Relaxed surfaces of TiZrMg2Si4K4 (P-42m)

Miller indices refer to the conventional cell with roughly a = 6.5 Å, c = 7.8 Å. A slab's termination, or an adsorbate's site, needn't be the most stable one. Unless it was free, the lattice is the bulk crystal's, which may come from another functional.

A (001) slab (8 K, 4 Mg, 8 Si, 2 Ti and 2 Zr atoms), relaxed in r2SCAN:
24
Lattice="6.476 0 0 0 6.476 0 0 0 29.1756" pbc="T T F"
K 1.599 1.599 7.79
K 4.877 4.877 7.79
Si 4.9 1.576 9.259
Si 1.576 4.9 9.259
Ti 0 0 10.63
Mg 3.238 0 10.636
Mg 0 3.238 10.636
Zr 3.238 3.238 10.626
Si 1.578 1.578 12.003
Si 4.898 4.898 12.003
K 4.872 1.604 13.49
K 1.604 4.872 13.49
K 1.604 1.604 15.685
K 4.872 4.872 15.685
Si 4.898 1.578 17.172
Si 1.578 4.898 17.172
Ti 0 0 18.546
Mg 3.238 0 18.54
Mg 0 3.238 18.54
Zr 3.238 3.238 18.549
Si 1.576 1.576 19.917
Si 4.9 4.9 19.917
K 4.877 1.599 21.386
K 1.599 4.877 21.386
